Relaxed structures: Fm-3m MgO(100) on Fm-3m NaBr(100)

2 cells of MgO(100) on 1 of NaBr(100), with [010] along [011]; the film is strained by −0.5% and −0.5% in the plane and +0.5% along its normal. The learned potential PET-MAD placed the film on the substrate, for up to three pairs of terminations. DFT then relaxed up to 6 Å on each side of the interface, with the rest of the substrate held and the rest of the film rigid, and the same atoms of each slab alone.

The interface (7 Br, 18 Mg, 7 Na and 18 O atoms), relaxed in r2SCAN+rVV10:
50
Lattice="4.165 0 0 0 4.165 0 0 0 51.2" pbc="T T F"
Br 2.084 2.077 6.697
Na 0.003 4.162 6.826
Na 2.091 2.085 9.687
Br 0 4.162 9.725
Na 0 0 12.658
Br 2.083 2.083 12.658
Br 0 0 15.602
Na 2.083 2.083 15.602
Na 0 0 18.548
Br 2.083 2.083 18.548
Br 0.003 0.001 21.484
Na 2.086 2.083 21.509
Na 0.006 0.003 24.371
Br 2.088 2.084 24.483
Mg 2.086 2.069 27.642
O 0.003 2.068 27.671
O 2.086 4.152 27.671
Mg 0.003 4.151 27.766
Mg 0.003 2.069 29.796
O 2.086 2.069 29.798
O 0.003 4.151 29.814
Mg 2.086 4.151 29.796
O 0.003 2.069 31.909
Mg 2.086 2.069 31.904
Mg 0.003 4.151 31.912
O 2.086 4.151 31.909
Mg 0.003 2.069 34.015
O 2.086 2.069 34.015
O 0.003 4.151 34.015
Mg 2.086 4.151 34.015
O 0.003 2.069 36.118
Mg 2.086 2.069 36.118
Mg 0.003 4.151 36.118
O 2.086 4.151 36.118
Mg 0.003 2.069 38.221
O 2.086 2.069 38.221
O 0.003 4.151 38.221
Mg 2.086 4.151 38.221
O 0.002 2.067 40.309
Mg 2.085 2.067 40.326
Mg 0.002 4.15 40.326
O 2.084 4.15 40.309
Mg 0.002 2.067 42.425
O 2.084 2.067 42.407
O 0.001 4.149 42.407
Mg 2.084 4.149 42.425
O 0.002 2.066 44.534
Mg 2.085 2.065 44.519
Mg 0.002 4.148 44.519
O 2.085 4.148 44.534

The strained slab of Fm-3m MgO(100) alone (18 Mg and 18 O atoms), relaxed in r2SCAN+rVV10:
36
Lattice="4.165 0 0 0 4.165 0 0 0 30.24" pbc="T T F"
O 0.005 2.07 6.673
Mg 2.087 2.07 6.713
Mg 0.005 4.152 6.713
O 2.087 4.152 6.673
Mg 0.005 2.07 8.8
O 2.088 2.07 8.806
O 0.005 4.152 8.806
Mg 2.088 4.152 8.8
O 0.005 2.07 10.91
Mg 2.088 2.07 10.911
Mg 0.005 4.152 10.911
O 2.088 4.152 10.91
Mg 0.005 2.07 13.017
O 2.088 2.07 13.017
O 0.005 4.153 13.017
Mg 2.088 4.153 13.017
O 0.005 2.07 15.12
Mg 2.088 2.07 15.12
Mg 0.005 4.153 15.12
O 2.088 4.153 15.12
Mg 0.005 2.07 17.223
O 2.088 2.07 17.223
O 0.005 4.153 17.223
Mg 2.088 4.153 17.223
O 0.004 2.069 19.311
Mg 2.087 2.069 19.328
Mg 0.004 4.151 19.328
O 2.086 4.151 19.311
Mg 0.004 2.068 21.428
O 2.086 2.068 21.409
O 0.003 4.15 21.409
Mg 2.087 4.15 21.428
O 0.004 2.067 23.536
Mg 2.087 2.067 23.521
Mg 0.004 4.149 23.521
O 2.087 4.15 23.536
